Relaxed crystal structures

Ca3BeSiN4 (C2), relaxed in r2SCAN:
{"group": "C2", "cell": {"a": 10.327, "b": 7.934, "c": 5.318, "beta": 86.41}, "sites": [["Ca", "2a", 0, 0.899, 0], ["Ca", "2b", 0, 0.0983, 0.5], ["Ca", "4c", 0.3691, 0.8517, 0.8176], ["Ca", "4c", 0.6136, 0.124, 0.7014], ["Si", "4c", 0.292, 0.365, 0.6713], ["Be", "4c", 0.7071, 0.6024, 0.8258], ["N", "4c", 0.3721, 0.1782, 0.7679], ["N", "4c", 0.6261, 0.8063, 0.7264], ["N", "4c", 0.3265, 0.5475, 0.8475], ["N", "4c", 0.6675, 0.4173, 0.6456]]}

Ca3BeTiN4 (C2), relaxed in r2SCAN:
{"group": "C2", "cell": {"a": 10.434, "b": 8.175, "c": 5.509, "beta": 87.3}, "sites": [["Ca", "2a", 0, 0.899, 0], ["Ca", "2b", 0, 0.0872, 0.5], ["Ca", "4c", 0.3734, 0.8328, 0.8229], ["Ca", "4c", 0.6068, 0.1123, 0.7294], ["Ti", "4c", 0.2892, 0.3458, 0.6647], ["Be", "4c", 0.711, 0.5781, 0.8428], ["N", "4c", 0.3723, 0.1493, 0.7855], ["N", "4c", 0.6133, 0.7961, 0.7298], ["N", "4c", 0.3272, 0.5411, 0.8449], ["N", "4c", 0.6645, 0.4045, 0.6692]]}

Ca3BeTiN4 (P-1), relaxed in r2SCAN:
{"group": "P-1", "cell": {"a": 6.506, "b": 6.53, "c": 6.212, "alpha": 83.03, "beta": 92.36, "gamma": 83.24}, "sites": [["Ca", "2i", 0.0933, 0.8591, 0.2867], ["Ca", "2i", 0.5949, 0.1685, 0.1238], ["Ca", "2i", 0.3092, 0.4147, 0.6563], ["Ti", "2i", 0.8956, 0.6727, 0.8794], ["Be", "2i", 0.6439, 0.9218, 0.5299], ["N", "2i", 0.1797, 0.5983, 0.008], ["N", "2i", 0.5748, 0.1822, 0.5128], ["N", "2i", 0.757, 0.8595, 0.0397], ["N", "2i", 0.8719, 0.7803, 0.576]]}

Ca3ScBN4 (C2/m), relaxed in r2SCAN:
{"group": "C2/m", "cell": {"a": 21.847, "b": 3.385, "c": 6.863, "beta": 99.1}, "sites": [["Sc", "4i", 0.2936, 0, 0.1512], ["Ca", "4i", 0.3044, 0, 0.6461], ["Ca", "4i", 0.9111, 0, 0.9649], ["Ca", "4i", 0.9137, 0, 0.4488], ["B", "4i", 0.5076, 0, 0.2505], ["N", "4i", 0.8038, 0, 0.9206], ["N", "4i", 0.8088, 0, 0.3726], ["N", "4i", 0.4455, 0, 0.2208], ["N", "4i", 0.4301, 0, 0.7179]]}

Ca3B2N4 (C2/m), relaxed in r2SCAN:
{"group": "I2/m", "cell": {"a": 6.418, "b": 3.551, "c": 10.768, "beta": 93.35}, "sites": [["Ca", "2a", 0, 0, 0], ["Ca", "4i", 0.4981, 0, 0.2051], ["B", "4i", 0.2161, 0, 0.4997], ["N", "4i", 0.267, 0, 0.3808], ["N", "4i", 0.2267, 0, 0.6234]]}

Ca3YBN4 (C2/m), relaxed in r2SCAN:
{"group": "C2/m", "cell": {"a": 21.669, "b": 3.506, "c": 7.033, "beta": 99.37}, "sites": [["Y", "4i", 0.3014, 0, 0.1562], ["Ca", "4i", 0.3044, 0, 0.6474], ["Ca", "4i", 0.914, 0, 0.9567], ["Ca", "4i", 0.9163, 0, 0.4581], ["B", "4i", 0.4993, 0, 0.2469], ["N", "4i", 0.8076, 0, 0.9153], ["N", "4i", 0.812, 0, 0.3921], ["N", "4i", 0.4363, 0, 0.2157], ["N", "4i", 0.4378, 0, 0.7206]]}
